Relaxed point defects in La4Y2O6P3Cu3 (Cmc21)

Each is one defect in a periodic cell, named by the atoms that it adds and removes. Nearby atoms may have rearranged, and its site needn't be the most stable one. Unless it was free, the lattice is the bulk crystal's, which may come from another functional.

P in place of one Y atom (Cu18La24O36P19Y11, charge -3, atomic moments summing to 0.7 μB), loosely relaxed in r2SCAN:
108
Lattice="5.9707 10.3412 0 5.9707 -10.3412 0 0 0 -14.8835" pbc="T T T"
O 3.945 5.813 -14.276
O 1.482 0.708 -14.065
O 3.893 -2.372 -13.85
O 7.989 -2.248 -13.857
O 9.871 1.028 -13.851
O 6.331 1.056 -13.914
O 5.984 8.089 -13.85
O 5.871 -5.594 -13.824
O 8.086 4.5 -13.843
Y 7.923 -4.554 -13.394
Y 1.943 -1.245 -13.378
Y 9.954 -1.212 -13.372
La 6.011 -8.028 -13.292
Y 3.949 -4.597 -13.339
La 5.946 -1.103 -13.264
Y 8.031 2.252 -13.349
La 5.956 5.713 -13.296
P 2.973 3.111 -12.883
Cu 2.148 1.179 -11.353
Cu 4.012 4.518 -11.304
Cu 5.957 -5.729 -11.175
Cu 3.978 -2.325 -11.17
Cu 7.99 -2.33 -11.194
Cu 9.992 1.095 -11.207
Cu 5.987 1.176 -11.212
Cu 8.001 4.57 -11.165
Cu 5.977 8.036 -11.165
P 2.005 -3.457 -11.091
P 5.977 -3.448 -11.062
P 0.068 0.011 -11.05
P 9.956 3.428 -11.065
P 7.904 -6.841 -10.974
P 4.027 -0.032 -10.977
P 7.993 -0.007 -11.046
P 3.979 6.866 -11.02
P 6.036 3.449 -10.933
La 5.991 -8.097 -8.856
La 3.972 -4.605 -8.858
La 5.989 -1.165 -8.867
La 9.953 -1.156 -8.871
La 2.039 -1.134 -8.885
La 4.002 2.285 -8.88
La 7.988 2.281 -8.868
La 5.971 5.693 -8.88
La 8.005 -4.586 -8.84
O 5.995 -5.768 -8.189
O 5.995 1.129 -8.151
O 5.989 8.045 -8.179
O 4.002 -2.33 -8.139
O 7.986 -2.31 -8.135
O 2 1.141 -8.13
O 9.991 1.127 -8.138
O 3.98 4.588 -8.116
O 7.992 4.588 -8.13
O 5.984 -8.178 -6.404
O 3.913 -4.564 -6.4
O 8.066 -4.544 -6.394
O 5.985 -1.272 -6.411
O 2.104 -1.104 -6.415
O 9.875 -1.116 -6.389
O 3.911 2.327 -6.443
O 8.073 2.327 -6.409
O 5.975 5.619 -6.415
Y 3.995 -2.306 -5.884
Y 7.962 -2.303 -5.875
Y 2.026 1.145 -5.871
Y 9.965 1.134 -5.88
Y 3.994 4.557 -5.866
Y 7.963 4.578 -5.883
La 5.993 -5.769 -5.817
La 5.962 1.142 -5.79
La 6.002 8.017 -5.828
Cu 5.985 -8.08 -3.752
Cu 3.975 -4.607 -3.819
Cu 7.973 -4.599 -3.767
Cu 9.949 -1.162 -3.767
Cu 7.982 2.279 -3.766
P 2.007 -3.473 -3.726
P 5.977 -3.448 -3.723
Cu 2.01 -1.159 -3.75
Cu 5.976 -1.165 -3.732
P 0.016 -0.02 -3.67
P 3.98 -0.022 -3.695
P 7.977 -0.025 -3.661
P 2.003 3.43 -3.714
P 5.988 3.44 -3.722
P 9.957 3.413 -3.731
Cu 5.975 5.715 -3.744
P 3.981 6.867 -3.671
Cu 3.981 2.296 -3.611
La 5.905 -5.731 -1.466
La 3.987 -2.338 -1.469
La 8.019 4.549 -1.475
La 7.959 -2.316 -1.42
La 1.995 1.117 -1.369
La 9.969 1.105 -1.437
La 3.937 4.65 -1.379
La 5.97 7.991 -1.435
La 5.97 1.186 -1.347
O 3.983 2.336 -1.045
O 6.146 5.683 -0.854
O 5.909 -7.981 -0.819
O 7.739 -4.568 -0.819
O 2.022 -1.322 -0.815
O 5.935 -1.174 -0.797
O 8.052 2.305 -0.766
O 3.949 -4.591 -0.741
O 9.966 -1.184 -0.737

P in place of one Y atom (Cu18La24O36P19Y11, charge -5, atomic moments summing to 0.6 μB), loosely relaxed in r2SCAN:
108
Lattice="5.9707 10.3412 0 5.9707 -10.3412 0 0 0 -14.8835" pbc="T T T"
O 3.983 6.736 -14.563
O 1.717 0.841 -13.936
O 6.366 1.024 -13.939
O 5.936 -5.618 -13.815
O 3.881 -2.404 -13.842
O 7.852 -2.199 -13.819
O 9.92 1.075 -13.792
O 8.114 4.509 -13.821
O 6.094 8.18 -13.791
P 3.746 3.703 -13.57
Y 7.99 -4.483 -13.428
Y 9.952 -1.407 -13.413
La 6.07 -8.047 -13.252
Y 3.985 -4.623 -13.313
Y 2.008 -1.19 -13.317
La 5.896 -1.092 -13.253
Y 8.035 2.25 -13.333
La 5.903 5.724 -13.314
Cu 3.912 4.452 -11.442
Cu 9.953 1.079 -11.256
Cu 5.979 -5.757 -11.157
Cu 7.963 -2.324 -11.18
Cu 2.026 1.112 -11.172
Cu 5.941 1.177 -11.197
Cu 7.978 4.55 -11.189
Cu 5.955 8.005 -11.168
P 5.964 -3.476 -11.057
Cu 3.96 -2.347 -11.143
P 7.953 6.857 -11.062
P 3.97 -0.042 -10.997
P 7.952 -0.012 -11.013
P 9.955 3.418 -11.042
P 3.95 6.841 -11.027
P 5.971 10.296 -11.017
P 7.903 -6.934 -10.86
P 5.998 3.445 -10.94
La 5.969 -8.115 -8.855
La 3.966 -4.628 -8.854
La 7.988 -4.639 -8.886
La 1.995 -1.169 -8.869
La 5.966 -1.192 -8.873
La 9.939 -1.174 -8.882
La 3.972 2.283 -8.909
La 7.964 2.273 -8.874
La 5.94 5.662 -8.892
O 5.962 8.009 -8.162
O 5.941 -5.771 -8.142
O 3.973 -2.341 -8.132
O 7.962 -2.318 -8.139
O 1.979 1.098 -8.12
O 5.986 1.102 -8.148
O 9.94 1.106 -8.122
O 3.973 4.58 -8.11
O 7.971 4.581 -8.122
O 3.889 2.316 -6.466
O 5.97 -8.197 -6.389
O 3.878 -4.565 -6.374
O 8.056 -4.566 -6.4
O 5.974 -1.295 -6.417
O 2.068 -1.143 -6.411
O 9.854 -1.133 -6.389
O 8.06 2.319 -6.397
O 5.963 5.615 -6.409
Y 3.98 -2.308 -5.875
Y 7.948 -2.326 -5.892
Y 2.025 1.126 -5.868
Y 9.947 1.117 -5.879
Y 3.979 4.532 -5.868
Y 7.939 4.566 -5.879
La 5.981 -5.777 -5.808
La 5.93 1.134 -5.793
La 5.97 8.006 -5.816
Cu 5.985 -8.094 -3.762
Cu 3.965 -4.613 -3.809
Cu 7.972 -4.609 -3.756
P 3.967 -0.062 -3.756
Cu 7.984 2.272 -3.776
P 5.977 -3.465 -3.703
Cu 1.986 -1.181 -3.721
Cu 5.979 -1.186 -3.712
Cu 9.94 -1.168 -3.743
P 7.971 -0.035 -3.666
P 2.002 3.418 -3.737
P 5.994 3.434 -3.746
P 9.959 3.405 -3.713
Cu 5.965 5.708 -3.726
P 3.975 6.863 -3.664
P 7.959 6.856 -3.686
P 5.975 10.307 -3.656
Cu 3.986 2.273 -3.517
La 5.934 -5.766 -1.44
La 3.96 -2.345 -1.447
La 8.026 -2.345 -1.356
La 6.023 1.146 -1.358
La 9.979 1.143 -1.404
La 8.038 4.545 -1.449
La 3.952 4.641 -1.366
La 2.008 1.102 -1.348
O 4.01 2.212 -1.323
La 5.893 7.94 -1.323
O 5.96 -8.015 -0.773
O 7.765 -4.604 -0.815
O 2.008 -1.273 -0.781
O 5.908 -1.203 -0.817
O 8.066 2.319 -0.752
O 6.148 5.621 -0.835
O 3.99 -4.612 -0.723
O 9.962 -1.061 -0.749

P in place of one Y atom (Cu18La24O36P19Y11, charge +1, atomic moments summing to 0.7 μB), loosely relaxed in r2SCAN:
108
Lattice="5.9707 10.3412 0 5.9707 -10.3412 0 0 0 -14.8835" pbc="T T T"
O 2.853 0.825 -14.041
O 5.475 1.18 -13.966
O 3.892 5.115 -13.997
O 5.943 -5.668 -13.855
O 3.877 -2.407 -13.871
P 4.025 1.948 -13.896
O 8.086 4.498 -13.855
O 8.009 -2.286 -13.845
O 9.878 1.174 -13.822
O 5.973 8.164 -13.84
Y 7.939 -4.52 -13.361
Y 3.979 -4.634 -13.347
Y 2.044 -1.239 -13.339
La 5.893 -1.185 -13.272
Y 9.953 -1.142 -13.339
Y 7.984 2.341 -13.289
La 5.952 5.749 -13.283
La 5.968 -7.97 -13.22
Cu 3.967 4.528 -11.263
Cu 7.968 -2.299 -11.201
P 0.039 0.017 -11.18
P 7.942 0.043 -11.172
Cu 2.055 1.147 -11.211
Cu 9.956 1.117 -11.21
Cu 5.934 1.166 -11.196
Cu 7.976 4.586 -11.16
Cu 5.975 8.051 -11.188
P 3.976 -6.874 -11.105
P 7.94 -6.859 -11.052
Cu 5.975 -5.728 -11.129
P 1.996 -3.432 -11.103
P 5.963 -3.439 -11.099
P 9.938 -3.42 -11.066
Cu 3.971 -2.338 -11.128
P 5.992 3.466 -11.063
P 3.979 -0.032 -10.976
La 5.978 -8.044 -8.851
La 7.992 -4.595 -8.86
La 9.93 -1.149 -8.863
La 3.962 2.303 -8.883
La 7.977 2.312 -8.854
La 5.953 5.73 -8.866
La 3.957 -4.601 -8.832
La 5.961 -1.157 -8.84
La 2.022 -1.145 -8.841
O 5.959 -5.737 -8.169
O 7.961 -2.286 -8.154
O 1.971 1.147 -8.152
O 9.957 1.147 -8.168
O 5.99 1.157 -8.18
O 5.96 8.065 -8.187
O 3.986 -2.319 -8.131
O 3.982 4.595 -8.147
O 7.954 4.6 -8.146
O 5.969 -8.152 -6.385
O 3.884 -4.559 -6.384
O 8.053 -4.544 -6.397
O 5.97 -1.255 -6.382
O 2.085 -1.097 -6.38
O 9.853 -1.091 -6.396
O 3.883 2.349 -6.385
O 8.058 2.354 -6.382
O 5.962 5.639 -6.405
Y 3.981 -2.316 -5.871
Y 7.96 -2.302 -5.886
Y 9.952 1.149 -5.892
Y 1.986 1.151 -5.892
Y 3.979 4.6 -5.886
Y 7.946 4.606 -5.878
La 5.968 -5.743 -5.803
La 5.968 1.155 -5.824
La 5.96 8.036 -5.817
Cu 5.968 -8.057 -3.762
Cu 3.956 -4.606 -3.759
Cu 7.964 -4.582 -3.755
Cu 1.995 -1.151 -3.8
Cu 5.967 -1.168 -3.785
Cu 9.929 -1.131 -3.76
Cu 3.959 2.316 -3.776
Cu 7.97 2.312 -3.787
P 5.959 -3.447 -3.674
P 9.936 -3.44 -3.657
P 3.973 -0.012 -3.665
P 7.966 0.001 -3.656
P 11.933 0.003 -3.654
P 5.961 3.456 -3.655
Cu 5.955 5.738 -3.737
P 7.961 6.878 -3.676
P 1.996 3.447 -3.637
P 9.947 3.426 -3.637
La 2.009 1.091 -1.568
La 5.974 1.128 -1.571
La 3.945 -2.335 -1.462
La 5.961 -5.753 -1.443
La 7.942 -2.27 -1.44
La 9.936 1.151 -1.393
La 7.969 4.558 -1.437
La 3.946 4.724 -1.4
La 5.962 8.063 -1.43
O 7.83 -4.54 -0.772
O 5.941 -1.145 -0.769
O 6.06 5.755 -0.798
O 6.091 -8.137 -0.674
O 3.973 -4.621 -0.738
O 1.949 -1.174 -0.743
O 9.941 -1.109 -0.704
O 7.852 2.2 -0.639
O 3.988 2.394 -0.631

La in place of one O atom (Cu18La25O35P18Y12, charge +1, atomic moments summing to 1.5 μB), loosely relaxed in r2SCAN:
108
Lattice="5.9707 10.3412 0 5.9707 -10.3412 0 0 0 -14.8835" pbc="T T T"
La 5.971 -3.597 -14.482
O 2.115 1.076 -13.857
O 9.826 1.076 -13.857
O 5.971 1.331 -13.86
O 4.042 4.469 -13.876
O 7.897 4.467 -13.88
O 3.816 -2.353 -13.834
O 8.126 -2.352 -13.834
O 5.97 8.137 -13.844
La 5.972 -8.201 -13.256
Y 1.976 -1.155 -13.35
Y 9.969 -1.155 -13.35
Y 3.982 2.291 -13.335
Y 7.961 2.29 -13.336
La 5.971 5.739 -13.258
Y 3.586 -4.638 -13.116
Y 8.353 -4.637 -13.112
La 5.975 -0.91 -13.137
Cu 5.971 -5.689 -11.786
P 5.972 -3.447 -11.201
Cu 3.968 -2.289 -11.213
Cu 7.981 -2.288 -11.209
Cu 2.009 1.155 -11.185
Cu 9.937 1.155 -11.183
Cu 5.974 8.064 -11.175
P 3.986 -6.875 -11.126
P 7.953 -6.871 -11.124
P 3.965 0.023 -11.07
P 7.976 0.024 -11.065
Cu 4.009 4.556 -11.052
Cu 7.938 4.556 -11.052
P 4 6.906 -11.071
P 7.942 6.904 -11.07
P 5.97 10.337 -11.099
Cu 5.973 1.183 -11.046
P 5.971 3.436 -11.022
La 5.973 -8.034 -8.916
La 3.994 -4.596 -8.903
La 7.952 -4.597 -8.902
La 5.972 -1.185 -8.862
La 2.004 -1.142 -8.865
La 9.941 -1.14 -8.864
La 3.956 2.298 -8.843
La 7.987 2.298 -8.842
La 5.974 5.728 -8.833
O 5.971 -5.737 -8.213
O 3.983 -2.31 -8.17
O 7.961 -2.31 -8.169
O 1.972 1.145 -8.165
O 5.971 1.117 -8.182
O 9.973 1.148 -8.164
O 3.96 4.606 -8.162
O 7.986 4.604 -8.162
O 5.971 8.046 -8.181
O 5.974 -8.138 -6.405
O 3.901 -4.546 -6.391
O 8.044 -4.547 -6.391
O 5.972 -1.286 -6.395
O 2.093 -1.104 -6.407
O 9.85 -1.103 -6.406
O 3.89 2.342 -6.405
O 8.052 2.341 -6.405
O 5.973 5.617 -6.405
Y 3.978 -2.308 -5.905
Y 7.965 -2.308 -5.904
Y 1.983 1.144 -5.907
Y 9.961 1.145 -5.906
Y 3.977 4.59 -5.896
Y 7.966 4.589 -5.896
La 5.971 -5.747 -5.842
La 5.97 1.132 -5.82
La 5.97 8.035 -5.818
Cu 5.97 -8.086 -3.845
Cu 3.96 -4.597 -3.8
Cu 7.978 -4.597 -3.799
Cu 5.97 -1.178 -3.752
Cu 1.999 -1.148 -3.799
Cu 9.941 -1.148 -3.798
Cu 3.978 2.291 -3.771
Cu 7.961 2.29 -3.773
P 3.978 -0.017 -3.667
P 7.966 -0.016 -3.666
P 2.014 3.416 -3.704
P 5.972 3.438 -3.662
P 9.93 3.415 -3.71
Cu 5.969 5.716 -3.749
P 3.983 6.872 -3.678
P 7.96 6.872 -3.673
P 5.973 10.332 -3.694
P 5.972 -3.455 -3.605
La 5.964 -5.901 -1.709
La 3.868 -2.262 -1.524
La 8.073 -2.266 -1.524
La 2.013 1.137 -1.449
La 5.966 1.14 -1.446
La 9.929 1.14 -1.45
La 3.953 4.581 -1.434
La 7.983 4.575 -1.436
La 5.968 8.04 -1.445
O 5.972 5.746 -0.771
O 5.973 -8.06 -0.736
O 5.976 -1.19 -0.69
O 1.944 -1.134 -0.738
O 9.995 -1.131 -0.738
O 3.977 2.273 -0.741
O 7.963 2.268 -0.743
O 4.015 -4.714 -0.599
O 7.922 -4.716 -0.598

La in place of one O atom (Cu18La25O35P18Y12, charge +3), relaxed in r2SCAN:
108
Lattice="5.9707 10.3412 0 5.9707 -10.3412 0 0 0 -14.8835" pbc="T T T"
La 5.975 -3.505 -14.196
O 3.895 -2.365 -13.857
O 8.052 -2.365 -13.854
O 2.109 1.059 -13.867
O 9.832 1.061 -13.866
O 5.97 1.361 -13.876
O 4.019 4.481 -13.896
O 7.922 4.481 -13.9
O 5.97 8.147 -13.867
Y 1.984 -1.166 -13.367
Y 9.961 -1.166 -13.367
La 5.972 -8.21 -13.264
Y 3.964 2.297 -13.344
Y 7.979 2.299 -13.344
La 5.972 5.746 -13.271
Y 3.574 -4.706 -13.095
Y 8.369 -4.71 -13.087
La 5.975 -0.779 -13.114
Cu 5.969 -5.705 -11.755
P 5.97 -3.456 -11.187
Cu 3.98 -2.293 -11.237
Cu 7.968 -2.294 -11.236
Cu 2.007 1.14 -11.186
Cu 9.939 1.139 -11.185
Cu 5.974 8.053 -11.183
P 3.98 -6.888 -11.139
P 7.958 -6.885 -11.139
P 3.969 0.022 -11.087
P 7.972 0.021 -11.083
P 3.991 6.902 -11.107
P 7.952 6.902 -11.109
P 5.97 10.324 -11.111
Cu 5.973 1.199 -11.007
P 5.971 3.442 -11.028
Cu 4.013 4.552 -11.035
Cu 7.934 4.552 -11.037
La 5.972 -8.041 -8.907
La 3.989 -4.598 -8.882
La 7.956 -4.6 -8.881
La 2.003 -1.145 -8.86
La 9.941 -1.143 -8.86
La 5.973 -1.183 -8.848
La 3.952 2.296 -8.832
La 7.991 2.296 -8.832
La 5.973 5.727 -8.826
O 5.971 -5.738 -8.217
O 3.985 -2.312 -8.175
O 7.958 -2.313 -8.174
O 1.969 1.14 -8.168
O 5.97 1.116 -8.192
O 9.974 1.142 -8.166
O 3.959 4.606 -8.167
O 7.987 4.605 -8.166
O 5.97 8.043 -8.193
O 5.972 -8.14 -6.398
O 3.897 -4.546 -6.384
O 8.048 -4.548 -6.383
O 5.971 -1.28 -6.385
O 2.09 -1.109 -6.398
O 9.852 -1.109 -6.397
O 3.892 2.343 -6.399
O 8.05 2.343 -6.398
O 5.972 5.613 -6.399
Y 3.978 -2.308 -5.907
Y 7.964 -2.308 -5.906
Y 1.98 1.142 -5.905
Y 9.961 1.142 -5.903
Y 3.978 4.588 -5.894
Y 7.965 4.589 -5.894
La 5.971 -5.752 -5.845
La 5.971 1.137 -5.822
La 5.97 8.032 -5.824
Cu 5.969 -8.082 -3.848
Cu 3.96 -4.596 -3.812
Cu 7.979 -4.597 -3.812
Cu 5.97 -1.175 -3.788
Cu 1.998 -1.148 -3.816
Cu 9.94 -1.148 -3.816
Cu 3.975 2.294 -3.776
Cu 7.963 2.294 -3.778
P 3.978 -0.012 -3.66
P 7.966 -0.011 -3.659
P 2.013 3.42 -3.693
P 9.931 3.419 -3.695
Cu 5.969 5.719 -3.749
P 3.983 6.87 -3.659
P 7.961 6.871 -3.656
P 5.972 10.332 -3.692
P 5.973 -3.457 -3.629
P 5.972 3.441 -3.637
La 5.968 -5.88 -1.706
La 3.891 -2.259 -1.582
La 8.052 -2.258 -1.584
La 2.004 1.132 -1.457
La 9.935 1.135 -1.457
La 5.968 1.164 -1.474
La 3.954 4.579 -1.454
La 7.982 4.577 -1.456
La 5.969 8.047 -1.457
O 5.97 5.738 -0.776
O 5.972 -8.039 -0.736
O 1.992 -1.165 -0.748
O 5.976 -1.234 -0.69
O 9.951 -1.162 -0.748
O 3.968 2.286 -0.746
O 7.971 2.284 -0.746
O 4.158 -4.676 -0.543
O 7.779 -4.678 -0.539

La in place of one O atom (Cu18La25O35P18Y12, charge +5), relaxed in r2SCAN:
108
Lattice="5.9707 10.3412 0 5.9707 -10.3412 0 0 0 -14.8835" pbc="T T T"
La 5.969 -3.419 -14.609
O 3.81 -2.464 -13.943
O 8.131 -2.461 -13.941
O 2.094 1.061 -13.851
O 4.029 4.526 -13.859
O 7.913 4.524 -13.858
O 5.97 8.148 -13.878
O 9.846 1.063 -13.849
O 5.969 1.346 -13.85
Y 1.985 -1.178 -13.385
Y 9.958 -1.178 -13.385
La 5.972 -8.231 -13.263
Y 3.967 2.313 -13.338
Y 7.973 2.312 -13.338
La 5.972 5.763 -13.27
La 5.975 -0.817 -13.088
Y 3.582 -4.655 -13.034
Y 8.36 -4.655 -13.036
Cu 5.97 -5.755 -11.366
P 5.968 -3.493 -11.406
Cu 3.983 -2.303 -11.212
Cu 7.962 -2.307 -11.209
Cu 2.013 1.132 -11.195
Cu 9.933 1.13 -11.197
P 1.997 3.453 -11.199
P 9.941 3.453 -11.186
Cu 5.973 8.068 -11.158
P 3.972 0.009 -11.091
P 7.969 0.007 -11.086
P 4.002 6.915 -11.082
P 7.939 6.916 -11.083
P 5.97 10.333 -11.119
Cu 5.973 1.193 -11.032
P 5.97 3.437 -11.013
Cu 4.019 4.56 -11.027
Cu 7.925 4.56 -11.027
La 5.973 -8.062 -8.882
La 3.961 -4.585 -8.85
La 1.999 -1.136 -8.86
La 9.945 -1.134 -8.861
La 7.984 -4.586 -8.848
La 5.972 -1.167 -8.838
La 3.967 2.294 -8.836
La 7.979 2.292 -8.838
La 5.974 5.726 -8.817
O 5.972 -5.723 -8.253
O 3.994 -2.307 -8.188
O 7.949 -2.308 -8.187
O 5.97 1.102 -8.198
O 1.973 1.154 -8.175
O 9.973 1.155 -8.174
O 3.944 4.604 -8.163
O 8 4.604 -8.164
O 5.971 8.051 -8.192
O 5.973 -8.121 -6.402
O 3.901 -4.526 -6.372
O 8.044 -4.528 -6.37
O 5.972 -1.291 -6.355
O 2.098 -1.102 -6.39
O 9.844 -1.102 -6.391
O 3.912 2.341 -6.409
O 8.033 2.34 -6.41
O 5.973 5.612 -6.396
La 5.971 -5.742 -5.861
Y 3.971 -2.295 -5.915
Y 7.973 -2.297 -5.914
Y 1.993 1.159 -5.914
Y 9.951 1.159 -5.912
Y 3.983 4.584 -5.885
Y 7.962 4.583 -5.886
La 5.974 1.154 -5.823
La 5.97 8.032 -5.833
Cu 5.97 -8.087 -3.923
Cu 1.992 -1.128 -3.875
Cu 9.948 -1.129 -3.871
Cu 3.96 -4.583 -3.797
Cu 7.979 -4.584 -3.797
Cu 5.97 -1.174 -3.82
Cu 3.989 2.307 -3.775
Cu 7.952 2.306 -3.773
P 0.002 0.002 -3.706
P 3.983 0.012 -3.66
P 7.964 0.012 -3.659
P 2.033 3.421 -3.738
P 9.913 3.42 -3.741
Cu 5.97 5.728 -3.739
P 5.973 3.456 -3.613
P 3.986 6.876 -3.647
P 7.959 6.877 -3.643
P 5.973 -3.458 -3.507
La 5.967 -5.987 -1.812
La 3.82 -2.141 -1.691
La 8.119 -2.148 -1.689
La 2.003 1.151 -1.458
La 9.939 1.157 -1.457
La 5.966 8.053 -1.466
La 5.964 1.184 -1.448
La 3.945 4.576 -1.407
La 7.992 4.57 -1.409
O 1.969 -1.124 -0.769
O 9.97 -1.12 -0.768
O 5.972 5.732 -0.78
O 5.974 -8.075 -0.715
O 5.973 -1.186 -0.678
O 3.969 2.309 -0.725
O 7.969 2.304 -0.725
O 4.336 -4.998 -0.315
O 7.604 -4.993 -0.318

La in place of one O atom (Cu18La25O35P18Y12, charge -1, atomic moments summing to 1.5 μB), loosely relaxed in r2SCAN:
108
Lattice="5.9707 10.3412 0 5.9707 -10.3412 0 0 0 -14.8835" pbc="T T T"
La 5.973 -3.653 -14.493
O 2.119 1.083 -13.85
O 5.972 1.311 -13.858
O 4.061 4.448 -13.863
O 7.881 4.45 -13.867
O 3.831 -2.364 -13.793
O 8.114 -2.361 -13.784
O 9.823 1.084 -13.848
O 5.971 8.142 -13.841
Y 1.985 -1.156 -13.356
Y 9.961 -1.155 -13.356
La 5.972 -8.158 -13.28
Y 3.993 2.278 -13.336
Y 7.95 2.28 -13.338
La 5.971 5.732 -13.251
Y 3.583 -4.634 -13.112
Y 8.36 -4.635 -13.112
La 5.974 -0.964 -13.13
Cu 5.971 -5.652 -11.782
Cu 3.962 -2.29 -11.207
Cu 7.984 -2.29 -11.209
Cu 2.006 1.165 -11.191
Cu 9.939 1.164 -11.195
Cu 5.973 8.075 -11.181
P 5.97 -10.335 -11.106
P 3.99 -6.866 -11.113
P 7.951 -6.863 -11.117
P 5.97 -3.433 -11.058
P 3.96 0.027 -11.063
P 7.981 0.027 -11.06
Cu 5.973 1.175 -11.058
Cu 7.935 4.557 -11.053
P 4.008 6.909 -11.059
P 7.934 6.908 -11.059
P 5.97 3.433 -11.027
Cu 4.01 4.558 -11.048
La 5.973 -8.037 -8.917
La 4.01 -4.591 -8.909
La 7.936 -4.59 -8.905
La 5.971 -1.19 -8.864
La 2.002 -1.138 -8.865
La 9.94 -1.134 -8.861
La 3.958 2.302 -8.85
La 7.986 2.303 -8.851
La 5.975 5.731 -8.836
O 5.971 -5.754 -8.204
O 3.968 -2.293 -8.161
O 7.975 -2.297 -8.159
O 1.979 1.147 -8.165
O 5.972 1.141 -8.19
O 9.967 1.15 -8.165
O 3.974 4.603 -8.167
O 7.969 4.603 -8.166
O 5.967 8.05 -8.175
O 5.975 -8.158 -6.426
O 3.887 -4.552 -6.42
O 8.059 -4.552 -6.416
O 5.972 -1.254 -6.429
O 2.084 -1.099 -6.408
O 9.854 -1.095 -6.406
O 3.89 2.345 -6.419
O 8.051 2.342 -6.419
O 5.972 5.625 -6.408
Y 3.995 -2.305 -5.907
Y 7.944 -2.307 -5.903
Y 1.984 1.149 -5.903
Y 9.96 1.153 -5.902
Y 3.976 4.592 -5.9
Y 7.966 4.591 -5.901
La 5.966 -5.736 -5.833
La 5.968 1.138 -5.829
La 5.967 8.041 -5.81
Cu 5.971 -8.078 -3.809
Cu 3.952 -4.603 -3.813
Cu 7.987 -4.602 -3.815
Cu 2.004 -1.15 -3.764
Cu 9.934 -1.148 -3.761
Cu 3.98 2.289 -3.765
Cu 7.96 2.287 -3.766
P 5.972 -3.442 -3.747
Cu 5.97 -1.162 -3.73
P 3.981 -0.013 -3.684
P 7.96 -0.011 -3.681
P 2.023 3.415 -3.729
P 5.973 3.435 -3.678
P 9.922 3.413 -3.735
Cu 5.969 5.71 -3.748
P 3.986 6.869 -3.686
P 7.958 6.868 -3.687
P 5.973 10.333 -3.682
La 5.957 -5.779 -1.764
La 3.932 -2.305 -1.567
La 8.006 -2.31 -1.565
La 2.007 1.137 -1.444
La 5.966 1.114 -1.443
La 9.936 1.144 -1.447
La 3.958 4.577 -1.433
La 7.981 4.573 -1.438
La 5.967 8.048 -1.437
O 5.973 5.733 -0.766
O 5.976 -8.06 -0.736
O 5.978 -1.194 -0.663
O 1.962 -1.137 -0.726
O 9.978 -1.136 -0.723
O 3.982 2.257 -0.739
O 7.96 2.25 -0.741
O 3.968 -4.747 -0.563
O 7.983 -4.745 -0.56

La in place of one O atom (Cu18La25O35P18Y12, charge -3, atomic moments summing to 0.8 μB), loosely relaxed in r2SCAN:
108
Lattice="5.9707 10.3412 0 5.9707 -10.3412 0 0 0 -14.8835" pbc="T T T"
La 5.97 -3.67 -14.441
O 5.97 1.312 -13.87
O 4.076 4.366 -13.875
O 7.861 4.365 -13.887
O 2.106 1.089 -13.843
O 9.835 1.088 -13.838
O 5.973 8.214 -13.822
O 3.918 -2.328 -13.743
O 8.026 -2.327 -13.729
Y 2.005 -1.185 -13.379
Y 9.941 -1.188 -13.376
La 5.975 -8.16 -13.273
Y 3.989 2.256 -13.349
Y 7.953 2.256 -13.35
La 5.969 5.8 -13.291
Y 3.459 -4.592 -13.155
Y 8.484 -4.59 -13.153
La 5.973 -0.93 -13.142
Cu 5.97 -5.622 -11.844
Cu 3.963 -2.287 -11.223
Cu 7.986 -2.286 -11.231
Cu 2.009 1.176 -11.197
Cu 9.935 1.173 -11.199
Cu 5.975 8.092 -11.175
P 5.97 -10.32 -11.08
P 3.988 -6.85 -11.111
P 7.949 -6.844 -11.108
P 5.972 -3.426 -11.066
P 3.962 0.034 -11.054
Cu 5.972 1.185 -11.051
Cu 4.019 4.562 -11.057
Cu 7.927 4.561 -11.061
P 7.977 0.034 -11.049
P 5.971 3.44 -11.001
P 4.016 6.919 -11.034
P 7.927 6.917 -11.036
La 5.971 -8.028 -8.928
La 4.003 -4.585 -8.925
La 7.944 -4.584 -8.922
La 5.972 -1.195 -8.867
La 2.006 -1.133 -8.867
La 9.939 -1.133 -8.865
La 3.959 2.307 -8.85
La 7.989 2.31 -8.852
La 5.973 5.735 -8.844
O 5.971 -5.75 -8.211
O 3.972 -2.286 -8.158
O 7.971 -2.289 -8.157
O 5.973 1.139 -8.182
O 1.977 1.157 -8.16
O 9.968 1.157 -8.16
O 3.973 4.597 -8.157
O 7.969 4.598 -8.157
O 5.971 8.056 -8.172
O 3.889 -4.548 -6.45
O 5.972 -8.152 -6.431
O 8.056 -4.548 -6.445
O 5.971 -1.258 -6.424
O 2.088 -1.092 -6.421
O 9.855 -1.094 -6.419
O 3.89 2.342 -6.416
O 8.053 2.342 -6.416
O 5.97 5.627 -6.414
Y 3.986 -2.312 -5.9
Y 7.953 -2.311 -5.899
Y 1.981 1.15 -5.902
Y 9.959 1.15 -5.903
Y 3.97 4.598 -5.897
Y 7.969 4.599 -5.899
La 5.968 -5.726 -5.847
La 5.967 1.139 -5.821
La 5.972 8.04 -5.815
Cu 5.97 -8.08 -3.813
Cu 7.982 -4.601 -3.751
P 5.972 -3.445 -3.754
Cu 2 -1.16 -3.753
Cu 9.941 -1.157 -3.754
Cu 3.978 2.284 -3.758
Cu 7.962 2.282 -3.761
P 9.923 3.414 -3.752
Cu 3.956 -4.602 -3.746
Cu 5.971 -1.176 -3.733
P 3.979 -0.027 -3.683
P 7.966 -0.027 -3.687
P 2.02 3.414 -3.748
P 5.972 3.43 -3.693
Cu 5.969 5.707 -3.739
P 3.985 6.866 -3.712
P 7.959 6.865 -3.712
P 5.974 10.33 -3.705
La 5.964 -5.809 -1.769
La 3.906 -2.328 -1.547
La 8.035 -2.333 -1.537
La 5.967 1.104 -1.457
La 2.007 1.141 -1.439
La 9.93 1.14 -1.443
La 3.942 4.592 -1.412
La 7.991 4.589 -1.421
La 5.967 8.015 -1.4
O 3.986 2.224 -0.759
O 7.965 2.22 -0.76
O 5.972 5.688 -0.812
O 5.972 -8.067 -0.727
O 5.982 -1.256 -0.659
O 1.958 -1.102 -0.739
O 9.981 -1.099 -0.737
O 4.046 -4.773 -0.509
O 7.898 -4.765 -0.509
